Relaxed surfaces of Sr2CaWO6 (I4/m)

Miller indices refer to the conventional cell with roughly a = 5.8 Å, c = 8.4 Å. A slab's termination, or an adsorbate's site, needn't be the most stable one. Unless it was free, the lattice is the bulk crystal's, which may come from another functional.

A (100) slab (4 Ca, 24 O, 8 Sr and 4 W atoms), relaxed in r2SCAN+rVV10 with the first 16 atoms held:
40
Lattice="5.7292 0 0 0 8.3378 0 0 0 27.34" pbc="T T F"
Ca 0 0 12.238
Sr 2.865 2.084 12.238
O 0 2.244 12.238
W 0 4.169 12.238
O 0 6.094 12.238
Sr 2.865 6.253 12.238
O 4.056 4.169 13.173
O 1.929 0 13.429
O 0.936 4.169 13.911
O 4.538 0 14.167
W 2.865 0 15.102
O 2.865 1.925 15.102
Sr 0 2.084 15.102
Ca 2.865 4.169 15.102
Sr 0 6.253 15.102
O 2.865 6.413 15.102
O 1.498 0 7.977
O 4.362 0 8.293
W 2.782 0 9.209
Sr 5.627 1.718 9.523
O 2.808 1.959 9.471
Ca 2.908 4.169 9.495
O 2.808 6.379 9.471
Sr 5.627 6.62 9.523
O 4.931 4.169 10.412
O 1.316 0 10.558
O 3.997 0 10.912
O 1.715 4.169 11.334
O 1.15 0 16.006
O 4.597 4.169 16.428
O 1.548 4.169 16.782
O 3.663 0 16.928
Ca 5.686 0 17.845
Sr 2.967 2.451 17.817
Sr 2.967 5.887 17.817
O 0.057 2.21 17.869
O 0.057 6.128 17.869
W 0.083 4.169 18.131
O 4.232 4.169 19.047
O 1.366 4.169 19.363

A (100) slab (6 Ca, 36 O, 12 Sr and 6 W atoms), relaxed in r2SCAN+rVV10 with the first 20 atoms held:
60
Lattice="5.7292 0 0 0 8.3378 0 0 0 32.1063" pbc="T T F"
O 3.8 0 13.429
O 1.673 4.169 13.685
Ca 0 0 14.621
Sr 2.865 2.084 14.621
O 0 2.244 14.621
W 0 4.169 14.621
O 0 6.094 14.621
Sr 2.865 6.253 14.621
O 4.056 4.169 15.556
O 1.929 0 15.812
O 0.936 4.169 16.294
O 4.538 0 16.55
W 2.865 0 17.485
O 2.865 1.925 17.485
Sr 0 2.084 17.485
Ca 2.865 4.169 17.485
Sr 0 6.253 17.485
O 2.865 6.413 17.485
O 1.192 0 18.421
O 4.794 4.169 18.677
O 3.505 0 7.899
O 1.224 4.169 7.856
Ca 5.48 0 8.732
Sr 2.75 1.966 8.858
Sr 2.75 6.372 8.858
O 5.627 2.26 9.181
W 0.013 4.169 9.167
O 5.627 6.078 9.181
O 3.857 4.169 9.401
O 1.741 0 10.193
O 4.472 0 10.792
O 0.878 4.169 10.759
W 2.841 0 11.742
O 2.851 1.932 11.741
Ca 2.919 4.169 11.729
O 2.851 6.405 11.741
Sr 0.004 1.961 11.821
Sr 0.004 6.377 11.821
O 1.212 0 12.781
O 4.788 4.169 12.941
O 3.805 0 19.165
O 1.653 4.169 19.325
Sr 2.861 2.208 20.285
Sr 2.861 6.13 20.285
Ca 5.675 0 20.377
O 0.013 2.237 20.365
W 0.023 4.169 20.364
O 0.013 6.101 20.365
O 1.987 0 21.348
O 4.121 4.169 21.314
O 1.124 4.169 21.913
O 4.737 0 22.705
W 2.852 0 22.939
O 2.966 1.909 22.925
O 2.966 6.429 22.925
Sr 0.115 2.203 23.249
Sr 0.115 6.135 23.249
Ca 3.114 4.169 23.374
O 5.089 4.169 24.207
O 1.641 0 24.25
